Relaxed structures: P42/nmc HfO2(101) on C2/m MgV2O6(001)

3 cells of HfO2(101) on 4 of MgV2O6(001), with [010] along [010]; the film is strained by −1.7% and −2.7% in the plane and +4.1% along its normal. The learned potential PET-MAD placed the film on the substrate, for up to three pairs of terminations. DFT then relaxed up to 6 Å on each side of the interface, with the rest of the substrate held and the rest of the film rigid, and the same atoms of each slab alone.

The interface (42 Hf, 12 Mg, 156 O and 24 V atoms), relaxed in r2SCAN+rVV10:
234
Lattice="3.4688 0 0 0 18.4847 0 0 0 53.76" pbc="T T F"
O 1.735 1.05 7.159
O 0.001 5.671 7.159
O 1.735 10.292 7.159
O 0.001 14.914 7.159
V 0.003 1.285 7.806
V 1.738 5.907 7.806
V 0.003 10.528 7.806
V 1.738 15.149 7.806
O 0.004 2.837 8.284
O 1.739 7.458 8.284
O 0.004 12.079 8.284
O 1.739 16.701 8.284
O 0.003 0.369 9.206
O 1.738 4.99 9.206
O 0.003 9.611 9.206
O 1.738 14.233 9.206
Mg 3.466 3.938 9.968
Mg 1.731 8.56 9.968
Mg 3.466 13.181 9.968
Mg 1.731 17.802 9.968
O 1.736 2.803 10.673
O 0.001 7.424 10.673
O 1.736 12.045 10.673
O 0.001 16.667 10.673
O 1.736 0.354 11.71
O 0.001 4.976 11.71
O 1.736 9.597 11.71
O 0.001 14.218 11.71
V 1.736 1.974 12.117
V 0.002 6.595 12.117
V 1.736 11.216 12.117
V 0.002 15.837 12.117
O 0 2.224 12.662
O 1.734 6.846 12.662
O 0 11.467 12.662
O 1.734 16.088 12.662
O 1.734 3.664 13.41
O 0 8.285 13.41
O 1.734 12.906 13.41
O 0 17.527 13.41
V 0 3.927 13.944
V 1.734 8.548 13.944
V 0 13.169 13.944
V 1.734 17.79 13.944
O 1.734 0.936 14.34
O 0 5.557 14.34
O 1.734 10.178 14.34
O 0 14.8 14.34
O 0 3.097 15.401
O 1.734 7.718 15.401
O 0 12.339 15.401
O 1.734 16.96 15.401
Mg 1.734 1.963 16.075
Mg 0 6.584 16.075
Mg 1.734 11.205 16.075
Mg 0 15.826 16.075
O 0 0.829 16.748
O 1.734 5.45 16.748
O 0 10.071 16.748
O 1.734 14.692 16.748
O 1.734 2.989 17.81
O 0 7.611 17.81
O 1.734 12.232 17.81
O 0 16.853 17.81
V 0 -0.001 18.206
V 1.734 4.62 18.206
V 0 9.241 18.206
V 1.734 13.862 18.206
O 1.734 0.262 18.739
O 0 4.883 18.739
O 1.734 9.504 18.739
O 0 14.125 18.739
O 0 1.701 19.488
O 1.734 6.322 19.488
O 0 10.943 19.488
O 1.734 15.565 19.488
V 1.736 1.94 20.049
V 0.001 6.599 20.011
V 1.734 11.221 19.991
V 3.468 15.805 20.07
O 1.733 12.853 20.32
O 1.738 3.568 20.44
O 3.462 8.205 20.423
O 0.002 17.387 20.596
O 3.464 14.867 21.441
O 1.744 1.063 21.466
O 0.002 5.725 21.465
O 1.734 10.523 21.505
Mg 1.743 4.814 22.104
Mg 1.716 13.691 22.084
Mg 3.436 9.313 22.212
Mg 3.467 0.057 22.341
O 1.698 8.352 22.698
O 3.442 12.675 22.95
O 1.703 3.169 23.116
O 1.737 17.456 23.247
O 1.717 14.883 23.61
O 1.704 5.903 23.833
O 0.105 1.219 24.015
V 1.7 7.49 24.181
V 1.717 16.258 24.423
V 1.05 2.517 24.478
O 3.429 7.968 24.532
O 3.432 10.47 24.5
V 3.434 12.144 24.556
O 1.7 12.618 24.938
O 3.446 3.732 25.057
O 3.45 16.48 25.092
O 1.689 8.018 26.096
O 1.664 2.256 26.275
O 1.703 15.131 26.388
Hf 3.423 9.404 26.517
O 3.433 12.449 26.565
O 3.394 5.804 26.776
O 3.415 18.352 26.863
O 1.69 10.35 27.033
Hf 3.387 3.688 27.076
Hf 1.698 13.203 27.254
Hf 3.426 16.236 27.251
Hf 1.659 6.555 27.517
Hf 1.682 0.654 27.624
O 1.658 4.393 27.901
O 3.422 8.062 28.138
O 1.687 16.998 28.125
O 3.43 14.399 28.24
O 3.395 1.996 28.335
O 1.692 12.704 29.289
O 1.681 6.659 29.526
O 1.67 0.595 29.643
O 3.416 10.231 29.819
O 3.405 4.081 29.965
O 3.415 16.369 29.978
Hf 3.415 8.046 30.233
Hf 3.414 14.129 30.28
Hf 3.405 1.899 30.429
Hf 1.67 4.884 30.634
Hf 1.681 11.02 30.566
Hf 1.681 17.212 30.588
O 1.681 8.82 30.989
O 1.68 14.863 31
O 1.672 2.684 31.142
O 3.408 0.05 31.43
O 3.415 6.251 31.406
O 3.417 12.351 31.366
O 1.678 4.762 32.641
O 1.678 10.924 32.641
O 1.678 17.085 32.641
O 3.412 2.117 32.96
O 3.412 8.279 32.96
O 3.412 14.44 32.96
Hf 3.414 6.054 33.48
Hf 3.414 12.216 33.48
Hf 3.414 18.377 33.48
Hf 1.677 2.931 33.638
Hf 1.677 9.092 33.638
Hf 1.677 15.254 33.638
O 1.678 0.701 34.167
O 1.678 6.862 34.167
O 1.678 13.024 34.167
O 3.412 4.223 34.478
O 3.412 10.384 34.478
O 3.412 16.546 34.478
O 1.678 2.768 35.693
O 1.678 8.929 35.693
O 1.678 15.091 35.693
O 3.412 0.123 36.012
O 3.412 6.284 36.012
O 3.412 12.446 36.012
Hf 3.414 4.06 36.532
Hf 3.414 10.222 36.532
Hf 3.414 16.383 36.532
Hf 1.677 0.937 36.69
Hf 1.677 7.098 36.69
Hf 1.677 13.26 36.69
O 1.678 4.868 37.22
O 1.678 11.029 37.22
O 1.678 17.191 37.22
O 3.412 2.228 37.53
O 3.412 8.39 37.53
O 3.412 14.552 37.53
O 1.678 0.773 38.745
O 1.678 6.935 38.745
O 1.678 13.097 38.745
O 3.412 4.29 39.064
O 3.412 10.452 39.064
O 3.412 16.613 39.064
Hf 3.414 2.066 39.584
Hf 3.414 8.227 39.584
Hf 3.414 14.389 39.584
Hf 1.677 5.104 39.742
Hf 1.677 11.266 39.742
Hf 1.677 17.427 39.742
O 1.678 2.874 40.272
O 1.678 9.035 40.272
O 1.678 15.197 40.272
O 3.412 0.234 40.582
O 3.412 6.396 40.582
O 3.412 12.557 40.582
O 1.68 4.976 41.801
O 1.68 11.138 41.801
O 1.68 17.299 41.801
O 3.412 2.278 42.095
O 3.412 8.44 42.095
O 3.412 14.601 42.095
Hf 3.414 0.061 42.675
Hf 1.676 3.131 42.748
Hf 3.414 6.222 42.675
Hf 1.676 9.293 42.748
Hf 3.414 12.384 42.675
Hf 1.676 15.455 42.748
O 1.68 0.914 43.366
O 1.68 7.075 43.366
O 1.68 13.237 43.366
O 3.413 4.364 43.605
O 3.413 10.525 43.605
O 3.413 16.687 43.605
O 1.678 3.001 44.8
O 1.678 9.162 44.8
O 1.678 15.324 44.8
O 3.412 0.242 45.041
O 3.412 6.404 45.041
O 3.412 12.566 45.041
Hf 1.681 1.149 45.682
Hf 3.412 4.18 45.701
Hf 1.681 7.311 45.682
Hf 3.412 10.342 45.701
Hf 1.681 13.472 45.682
Hf 3.412 16.503 45.701
O 1.679 5.088 46.436
O 1.679 11.249 46.436
O 1.679 17.411 46.436
O 3.408 2.275 46.589
O 3.408 8.437 46.589
O 3.408 14.598 46.589

The strained slab of P42/nmc HfO2(101) alone (42 Hf and 84 O atoms), relaxed in r2SCAN+rVV10:
126
Lattice="3.4688 0 0 0 18.4847 0 0 0 33.6" pbc="T T F"
O 1.678 2.733 6.831
O 1.675 8.894 6.831
O 1.685 15.056 6.83
O 3.41 6.072 6.981
O 3.415 12.234 6.98
O 3.41 18.396 6.98
Hf 1.676 0.828 7.712
Hf 3.408 3.865 7.731
Hf 1.676 6.99 7.712
Hf 3.416 10.027 7.731
Hf 1.681 13.151 7.712
Hf 3.405 16.188 7.731
O 1.675 4.767 8.377
O 1.68 10.929 8.377
O 1.675 17.09 8.376
O 3.411 2 8.606
O 3.411 8.162 8.606
O 3.416 14.323 8.605
O 1.677 0.642 9.807
O 1.677 6.803 9.808
O 1.68 12.965 9.807
O 3.41 4.082 10.045
O 3.413 10.244 10.045
O 3.41 16.405 10.044
Hf 3.411 1.872 10.66
Hf 1.676 4.941 10.737
Hf 3.412 8.034 10.66
Hf 1.679 11.103 10.737
Hf 3.411 14.196 10.659
Hf 1.675 17.264 10.737
O 1.676 2.725 11.319
O 1.678 8.886 11.319
O 1.677 15.048 11.319
O 3.411 0.022 11.606
O 3.412 6.184 11.606
O 3.413 12.346 11.606
O 1.677 4.766 12.83
O 1.677 10.928 12.83
O 1.677 17.089 12.83
O 3.411 2.121 13.148
O 3.411 8.283 13.148
O 3.411 14.444 13.148
Hf 3.413 6.058 13.668
Hf 3.413 12.22 13.668
Hf 3.413 18.382 13.668
Hf 1.676 2.935 13.826
Hf 1.676 9.097 13.826
Hf 1.676 15.258 13.826
O 1.678 0.705 14.356
O 1.678 6.866 14.356
O 1.678 13.028 14.356
O 3.412 4.227 14.666
O 3.412 10.388 14.666
O 3.412 16.55 14.666
O 1.677 2.772 15.882
O 1.677 8.934 15.882
O 1.677 15.095 15.882
O 3.411 0.127 16.2
O 3.411 6.289 16.2
O 3.411 12.45 16.2
Hf 3.413 4.064 16.72
Hf 3.413 10.226 16.72
Hf 3.413 16.387 16.72
Hf 1.676 0.941 16.878
Hf 1.676 7.103 16.878
Hf 1.676 13.264 16.878
O 1.678 4.872 17.408
O 1.678 11.034 17.408
O 1.678 17.195 17.408
O 3.412 2.232 17.718
O 3.412 8.394 17.718
O 3.412 14.556 17.718
O 1.677 0.778 18.934
O 1.677 6.939 18.934
O 1.677 13.101 18.934
O 3.411 4.294 19.252
O 3.411 10.456 19.252
O 3.411 16.617 19.252
Hf 3.413 2.07 19.772
Hf 3.413 8.232 19.772
Hf 3.413 14.393 19.772
Hf 1.676 5.108 19.93
Hf 1.676 11.27 19.93
Hf 1.676 17.431 19.93
O 1.678 2.878 20.46
O 1.678 9.039 20.46
O 1.678 15.201 20.46
O 3.412 0.238 20.77
O 3.412 6.4 20.77
O 3.412 12.561 20.77
O 1.679 4.98 21.989
O 1.679 11.142 21.989
O 1.679 17.304 21.989
O 3.411 2.282 22.284
O 3.411 8.444 22.284
O 3.411 14.605 22.284
Hf 3.414 0.065 22.863
Hf 1.675 3.136 22.937
Hf 3.414 6.227 22.863
Hf 1.675 9.297 22.937
Hf 3.414 12.388 22.863
Hf 1.675 15.459 22.937
O 1.679 0.918 23.554
O 1.679 7.079 23.554
O 1.679 13.241 23.554
O 3.413 4.368 23.793
O 3.413 10.53 23.793
O 3.413 16.691 23.793
O 1.677 3.005 24.988
O 1.677 9.166 24.988
O 1.677 15.328 24.988
O 3.412 0.247 25.23
O 3.412 6.408 25.23
O 3.412 12.57 25.23
Hf 1.68 1.153 25.87
Hf 3.411 4.185 25.889
Hf 1.68 7.315 25.87
Hf 3.411 10.346 25.889
Hf 1.68 13.476 25.87
Hf 3.411 16.508 25.889
O 1.679 5.092 26.624
O 1.679 11.254 26.624
O 1.679 17.415 26.624
O 3.408 2.28 26.777
O 3.408 8.441 26.777
O 3.408 14.603 26.777
